Relaxed surfaces of Co2Ga3 (P-3m1)

Miller indices refer to the conventional cell with roughly a = 4.0 Å, c = 4.8 Å. A slab's termination, or an adsorbate's site, needn't be the most stable one. Unless it was free, the lattice is the bulk crystal's, which may come from another functional.

A (01-11) slab (12 Co and 18 Ga atoms), relaxed in LDA:
30
Lattice="3.9365 0 0 -1.9683 5.876 0 0 0 29.5981" pbc="T T F"
Ga 1.968 3.378 7.23
Co 0 4.744 7.515
Ga 0 0.197 7.572
Co 1.968 1.234 8.384
Ga 0 2.727 8.725
Ga 0 5.165 9.831
Co 0 0.771 10.068
Ga 1.968 1.966 10.633
Co 0 3.173 11.181
Ga 1.968 4.713 11.49
Ga 0 1.221 12.567
Co 1.968 2.751 12.857
Ga 0 3.954 13.407
Co 1.968 5.156 13.959
Ga 1.968 0.813 14.261
Ga 1.968 3.2 15.337
Co 0 4.733 15.64
Ga 0 0.06 16.191
Co 1.968 1.262 16.742
Ga 0 2.792 17.031
Ga 0 5.176 18.108
Co 0 0.84 18.417
Ga 1.968 2.048 18.966
Co 0 3.243 19.53
Ga 1.968 4.724 19.767
Ga 0 1.286 20.874
Co 1.968 2.78 21.214
Ga 0 3.817 22.026
Co 1.968 5.146 22.083
Ga 1.968 0.636 22.368

A (0001) slab (6 Co and 9 Ga atoms), relaxed in LDA:
15
Lattice="3.9365 0 0 -1.9683 3.4091 0 0 0 27.0521" pbc="T T F"
Ga 0 2.273 7.061
Co 1.968 1.136 8.057
Ga 0 0 8.709
Co 0 2.273 9.449
Ga 1.968 1.136 10.443
Ga 0 2.273 11.824
Co 1.968 1.136 12.834
Ga 0 0 13.526
Co 0 2.273 14.218
Ga 1.968 1.136 15.228
Ga 0 2.273 16.609
Co 1.968 1.136 17.603
Ga 0 0 18.343
Co 0 2.273 18.995
Ga 1.968 1.136 19.991

A (10-10) slab (10 Co and 15 Ga atoms), relaxed in LDA with the first 12 atoms held:
25
Lattice="3.9365 0 0 0 4.7859 0 0 0 29.9292" pbc="T T F"
Ga 1.968 1.73 11.555
Co 1.968 4.12 11.555
Ga 0 0 12.692
Co 1.968 0.666 13.828
Ga 1.968 3.056 13.828
Ga 0 1.73 14.965
Co 0 4.12 14.965
Ga 1.968 0 16.101
Co 0 0.666 17.237
Ga 0 3.056 17.237
Ga 1.968 1.73 18.374
Co 1.968 4.12 18.374
Ga 1.968 3.119 7.059
Co 1.968 0.71 7.181
Ga 0 1.761 8.061
Co 0 4.178 8.061
Ga 1.968 0.002 9.321
Co 0 0.677 10.419
Ga 0 3.063 10.375
Ga 0 0.037 19.524
Ga 1.968 3.04 20.576
Co 1.968 0.666 20.684
Ga 0 1.73 21.804
Co 0 4.101 21.786
Ga 1.968 4.337 22.89

A (11-20) slab (12 Co and 18 Ga atoms), relaxed in LDA:
30
Lattice="4.7859 0 0 0 6.8182 0 0 0 23.8613" pbc="T T F"
Ga 0 0 6.876
Ga 1.76 2.289 6.999
Ga 3.025 4.529 6.999
Co 4.153 2.284 7.109
Co 0.633 4.534 7.109
Co 0.676 1.127 8.945
Co 4.11 5.691 8.945
Ga 3.061 1.123 8.978
Ga 0 3.409 9.029
Ga 1.725 5.695 8.978
Ga 0 0 10.927
Ga 1.729 2.271 10.945
Ga 3.057 4.547 10.945
Co 4.118 2.265 10.96
Co 0.668 4.553 10.96
Co 0.668 1.144 12.901
Ga 3.057 1.138 12.916
Ga 0 3.409 12.935
Ga 1.729 5.68 12.916
Co 4.118 5.674 12.901
Ga 0 0 14.833
Ga 1.725 2.286 14.883
Co 4.11 2.282 14.916
Co 0.676 4.536 14.916
Ga 3.061 4.532 14.883
Co 0.633 1.125 16.753
Co 4.153 5.693 16.753
Ga 3.025 1.12 16.863
Ga 1.76 5.698 16.863
Ga 0 3.409 16.986

A (02-21) slab (28 Co and 42 Ga atoms), relaxed in LDA:
70
Lattice="3.9365 0 0 0 20.3216 0 0 0 25.2603" pbc="T T F"
Ga 0 0.523 6.87
Ga 1.968 3.367 7.309
Ga 0 13.602 7.412
Co 1.968 1.033 7.892
Co 0 4.626 7.983
Co 1.968 14.803 7.986
Co 0 11.253 8.075
Ga 1.968 5.886 8.368
Ga 0 16.086 8.375
Ga 0 8.943 8.635
Ga 1.968 12.522 8.61
Ga 0 2.425 8.724
Ga 1.968 19.086 8.656
Co 0 0.124 9.346
Co 1.968 10.291 9.309
Co 0 6.694 9.394
Co 1.968 16.845 9.406
Ga 1.968 8.05 10.12
Ga 0 18.212 10.166
Ga 1.968 1.101 10.254
Ga 0 4.447 10.345
Ga 0 11.285 10.32
Ga 1.968 14.571 10.326
Co 1.968 5.792 10.925
Co 0 15.946 10.923
Co 0 2.146 11.132
Co 1.968 12.312 11.155
Ga 1.968 3.543 11.806
Ga 0 6.815 11.753
Ga 0 13.702 11.821
Ga 1.968 16.954 11.774
Ga 1.968 10.05 11.861
Ga 0 20.207 11.873
Co 1.968 1.289 12.598
Co 1.968 7.807 12.618
Co 0 11.438 12.642
Co 0 17.956 12.663
Ga 1.968 5.543 13.44
Ga 0 9.194 13.399
Ga 1.968 19.359 13.387
Ga 0 2.291 13.487
Ga 1.968 12.43 13.507
Ga 0 15.701 13.454
Co 0 6.932 14.106
Co 1.968 17.098 14.128
Co 1.968 3.298 14.337
Co 0 13.453 14.336
Ga 0 4.674 14.934
Ga 1.968 7.96 14.94
Ga 1.968 14.798 14.916
Ga 0 18.144 15.006
Ga 1.968 1.033 15.094
Ga 0 11.194 15.14
Co 0 2.4 15.854
Co 1.968 12.551 15.867
Co 1.968 19.12 15.914
Co 0 8.954 15.951
Ga 1.968 16.82 16.536
Ga 0 0.158 16.604
Ga 0 6.722 16.65
Ga 1.968 10.302 16.625
Ga 1.968 3.159 16.885
Ga 0 13.359 16.892
Co 1.968 7.992 17.185
Co 0 4.441 17.274
Co 1.968 14.618 17.277
Co 0 18.212 17.369
Ga 1.968 5.643 17.848
Ga 0 15.878 17.952
Ga 1.968 18.721 18.39

A (01-12) slab (12 Co and 18 Ga atoms), relaxed in LDA:
30
Lattice="3.9365 0 0 0 8.3303 0 0 0 24.0337" pbc="T T F"
Ga 1.968 5.595 6.865
Ga 1.968 0.003 7.058
Co 0 4.328 7.157
Ga 1.968 2.919 7.286
Co 0 6.844 7.268
Ga 0 2.858 8.977
Co 1.968 6.997 9.026
Co 1.968 1.326 9.133
Ga 0 8.321 9.083
Ga 0 5.515 9.216
Co 0 1.468 10.893
Ga 1.968 2.786 11.023
Ga 1.968 5.647 10.968
Co 0 4.116 11.143
Ga 1.968 8.266 11.144
Ga 0 0.105 12.889
Co 1.968 4.255 12.89
Ga 0 5.585 13.011
Ga 0 2.724 13.066
Co 1.968 6.903 13.141
Ga 1.968 2.856 14.818
Co 0 7.045 14.901
Ga 1.968 0.05 14.95
Co 0 1.374 15.008
Ga 1.968 5.513 15.056
Ga 0 5.452 16.747
Co 1.968 1.527 16.766
Co 1.968 4.043 16.876
Ga 0 0.038 16.975
Ga 0 2.776 17.169
